Relaxed structures: Fm-3m BaF2(110) on R-3c NdAlO3(10-14)

3 cells of BaF2(110) on 2 of NdAlO3(10-14), with [1-1-2] along [20-2-1]; the film is strained by −0.3% and −0.6% in the plane and +0.5% along its normal. The learned potential PET-MAD placed the film on the substrate, for up to three pairs of terminations. DFT then relaxed up to 6 Å on each side of the interface, with the rest of the substrate held and the rest of the film rigid, and the same atoms of each slab alone.

The interface (28 Al, 27 Ba, 54 F, 28 Nd and 84 O atoms), relaxed in r2SCAN+rVV10:
221
Lattice="0 7.4902 0 -10.6328 0 0 0 0 51.2" pbc="T T F"
O -8.963 3.624 6.736
O -3.646 3.624 6.736
O -6.991 7.37 6.738
O -1.674 7.37 6.738
O -10.592 1.733 7.705
Nd -7.983 1.732 7.699
O -5.276 1.733 7.705
Nd -2.667 1.732 7.699
Nd -7.968 5.48 7.699
O -5.356 5.481 7.703
Nd -2.651 5.48 7.699
O -0.04 5.481 7.703
Al -10.422 3.614 7.835
Al -5.106 3.614 7.835
Al -5.528 7.358 7.836
Al -0.211 7.358 7.836
O -6.742 3.571 8.865
O -1.425 3.571 8.865
O -9.21 7.316 8.87
O -3.893 7.316 8.87
O -9.442 3.666 9.345
O -4.125 3.666 9.345
O -6.511 7.412 9.346
O -1.194 7.412 9.346
O -8.078 1.747 10.442
O -2.761 1.747 10.442
Al -7.968 3.62 10.444
Al -2.652 3.62 10.444
O -7.87 5.492 10.442
O -2.554 5.492 10.442
Al -7.982 7.365 10.446
Al -2.666 7.365 10.446
Nd -10.623 1.739 10.457
Nd -5.307 1.739 10.457
Nd -5.327 5.484 10.457
Nd -0.011 5.484 10.457
O -6.522 3.519 11.656
O -1.206 3.519 11.656
O -9.428 7.264 11.658
O -4.111 7.264 11.658
O -9.18 3.739 11.937
O -3.864 3.739 11.937
O -6.77 7.484 11.936
O -1.453 7.484 11.936
O -10.382 1.759 13.133
Nd -7.975 1.759 13.133
O -5.066 1.759 13.133
Nd -2.658 1.759 13.133
Al -5.316 3.631 13.133
Al 0 3.631 13.133
Nd -7.975 5.504 13.133
O -5.567 5.504 13.133
Nd -2.658 5.504 13.133
O -0.251 5.504 13.133
Al -5.316 7.376 13.133
Al 0 7.376 13.133
O -6.771 3.468 14.327
O -1.454 3.468 14.327
O -9.178 7.213 14.327
O -3.862 7.213 14.327
O -6.52 0.079 14.576
O -1.204 0.079 14.576
O -9.429 3.824 14.576
O -4.113 3.824 14.576
O -8.225 1.787 15.771
Nd -5.316 1.787 15.771
O -2.909 1.787 15.771
Nd 0 1.787 15.771
Al -7.975 3.66 15.771
Al -2.658 3.66 15.771
O -7.724 5.532 15.771
Nd -5.316 5.532 15.771
O -2.408 5.532 15.771
Nd 0 5.532 15.771
Al -7.975 7.405 15.771
Al -2.658 7.405 15.771
O -6.52 3.496 16.965
O -1.204 3.496 16.965
O -9.429 7.241 16.965
O -4.113 7.241 16.965
O -6.771 0.107 17.214
O -1.454 0.107 17.214
O -9.178 3.852 17.214
O -3.862 3.852 17.214
O -10.382 1.816 18.408
Nd -7.975 1.816 18.408
O -5.066 1.816 18.408
Nd -2.658 1.816 18.408
Al -5.316 3.688 18.408
Al 0 3.688 18.408
Nd -7.975 5.561 18.408
O -5.567 5.561 18.408
Nd -2.658 5.561 18.408
O -0.251 5.561 18.408
Al -5.316 7.433 18.408
Al 0 7.433 18.408
O -9.129 7.32 19.549
O -6.809 3.539 19.574
O -1.505 3.548 19.55
O -3.821 7.305 19.575
O -6.49 0.112 19.89
O -1.169 0.108 19.912
O -9.465 3.823 19.908
O -4.144 3.848 19.894
Nd -10.604 1.851 21.021
O -7.815 5.58 21.031
Nd -0.014 5.592 21.025
Al -7.964 7.447 21.048
O -2.84 1.838 21.106
O -8.132 1.852 21.117
Nd -5.313 1.863 21.058
Al -7.959 3.727 21.069
Al -2.664 3.728 21.051
Nd -5.332 5.599 21.095
O -2.456 5.6 21.057
Al -2.671 7.452 21.071
O -1.126 3.631 22.08
O -9.498 7.361 22.084
O -6.463 3.678 22.176
O -4.153 7.338 22.192
O -6.813 0.008 22.579
O -3.814 3.871 22.581
O -1.495 0.073 22.688
O -9.129 3.844 22.665
O -5.22 1.863 23.541
Al -0.155 3.717 23.579
Al -10.465 7.476 23.586
O -10.476 1.874 23.677
Nd -7.919 1.874 23.669
Nd -2.773 1.876 23.667
Nd -7.921 5.62 23.749
Nd -2.654 5.621 23.746
O -0.117 5.61 23.713
Al -5.215 0.005 23.753
Al -5.423 3.714 23.759
O -5.415 5.612 23.788
O -1.575 3.653 24.689
O -9.053 7.446 24.704
O -6.975 3.688 24.792
O -3.672 7.451 24.81
F -6.416 0.166 25.207
F -4.214 3.674 25.202
Ba -5.265 5.662 26.652
Ba -8.986 0.624 27.099
F -0.888 0.632 27.066
F -9.646 3.131 27.064
Ba -1.538 3.136 27.119
F -2.821 5.314 27.284
F -7.718 5.927 27.268
F -5.978 4.327 29.023
F -4.55 6.945 29.023
Ba -8.711 4.41 29.091
Ba -1.813 6.841 29.096
F -7.829 1.846 29.179
F -2.7 1.914 29.184
F -9.778 6.858 29.246
Ba -5.266 1.891 29.268
F -0.742 4.401 29.259
F -0.871 0.632 31.34
F -6.135 0.652 31.345
F -9.656 3.124 31.342
F -4.393 3.115 31.348
F -7.883 5.619 31.343
Ba -5.264 5.629 31.295
F -2.645 5.63 31.344
Ba -8.839 0.621 31.355
Ba -1.687 3.138 31.358
F -7.924 1.873 33.534
Ba -5.263 1.878 33.533
F -2.603 1.886 33.534
Ba -8.807 4.375 33.533
F -6.147 4.383 33.534
F -0.835 4.37 33.534
F -9.691 6.88 33.534
F -4.38 6.867 33.534
Ba -1.719 6.872 33.533
Ba -8.807 0.63 35.721
F -6.147 0.638 35.721
F -0.835 0.625 35.721
F -9.691 3.135 35.721
F -4.38 3.122 35.721
Ba -1.719 3.127 35.721
F -7.924 5.618 35.721
Ba -5.263 5.624 35.721
F -2.603 5.631 35.721
F -7.924 1.873 37.908
Ba -5.263 1.878 37.908
F -2.603 1.886 37.909
Ba -8.807 4.375 37.908
F -6.147 4.383 37.909
F -0.835 4.37 37.908
F -9.691 6.88 37.909
F -4.38 6.867 37.908
Ba -1.719 6.872 37.908
Ba -8.808 0.63 40.084
F -6.143 0.645 40.116
F -0.837 0.621 40.115
F -9.687 3.142 40.116
F -4.382 3.118 40.115
Ba -1.719 3.127 40.084
F -7.926 5.615 40.115
Ba -5.263 5.624 40.084
F -2.599 5.638 40.116
F -7.929 1.866 42.286
F -2.596 1.896 42.288
F -6.14 4.393 42.288
F -0.841 4.363 42.286
F -9.684 6.89 42.288
F -4.385 6.859 42.286
Ba -5.263 1.879 42.364
Ba -8.807 4.376 42.364
Ba -1.719 6.872 42.364
F -6.213 0.545 44.432
Ba -8.807 0.63 44.354
F -0.769 0.713 44.443
F -9.757 3.042 44.432
Ba -1.718 3.126 44.354
F -4.313 3.209 44.443
F -2.669 5.539 44.432
Ba -5.262 5.623 44.354
F -7.857 5.706 44.443

The strained slab of Fm-3m BaF2(110) alone (27 Ba and 54 F atoms), relaxed in r2SCAN+rVV10:
81
Lattice="0 7.4902 0 -10.6328 0 0 0 0 30.72" pbc="T T F"
F -6.211 0.537 6.658
Ba -8.813 0.61 6.723
F -0.782 0.683 6.655
F -9.756 3.034 6.658
Ba -1.724 3.107 6.723
F -4.326 3.18 6.655
F -2.667 5.53 6.658
Ba -5.268 5.604 6.723
F -7.87 5.677 6.655
Ba -5.269 1.859 8.727
Ba -8.813 4.356 8.727
Ba -1.724 6.852 8.727
F -7.936 1.843 8.796
F -2.601 1.877 8.795
F -0.847 4.34 8.796
F -6.145 4.374 8.795
F -4.391 6.836 8.796
F -9.689 6.87 8.795
Ba -8.813 0.611 10.999
F -6.15 0.622 10.97
F -0.842 0.601 10.97
F -9.694 3.119 10.97
F -4.386 3.097 10.97
Ba -1.724 3.107 10.999
F -7.931 5.594 10.97
Ba -5.268 5.604 10.999
F -2.606 5.616 10.97
F -7.929 1.853 13.172
Ba -5.268 1.858 13.172
F -2.608 1.866 13.173
F -0.841 4.35 13.172
Ba -8.813 4.355 13.172
F -6.153 4.363 13.173
F -4.385 6.847 13.172
F -9.697 6.859 13.173
Ba -1.724 6.852 13.172
Ba -8.813 0.61 15.359
F -6.153 0.618 15.36
F -0.841 0.605 15.36
F -9.697 3.114 15.36
F -4.385 3.102 15.36
Ba -1.724 3.107 15.359
F -7.929 5.598 15.36
Ba -5.268 5.603 15.359
F -2.608 5.611 15.36
F -7.929 1.853 17.547
Ba -5.268 1.858 17.547
F -2.608 1.866 17.547
F -0.841 4.35 17.547
Ba -8.813 4.355 17.547
F -6.153 4.363 17.547
F -4.385 6.847 17.547
F -9.697 6.859 17.547
Ba -1.724 6.852 17.547
Ba -8.813 0.61 19.722
Ba -1.725 3.107 19.722
Ba -5.269 5.604 19.722
F -6.148 0.625 19.754
F -0.843 0.601 19.754
F -9.693 3.122 19.754
F -4.387 3.098 19.754
F -7.931 5.595 19.754
F -2.604 5.618 19.754
F -7.934 1.846 21.924
F -2.601 1.876 21.927
F -0.846 4.343 21.924
F -6.146 4.373 21.927
F -4.39 6.839 21.924
F -9.69 6.87 21.927
Ba -5.268 1.859 22.003
Ba -8.813 4.356 22.003
Ba -1.724 6.852 22.003
Ba -8.812 0.61 23.993
Ba -1.723 3.106 23.993
Ba -5.268 5.603 23.993
F -6.219 0.525 24.071
F -0.774 0.692 24.081
F -9.763 3.022 24.071
F -4.319 3.189 24.081
F -2.674 5.519 24.071
F -7.863 5.686 24.081
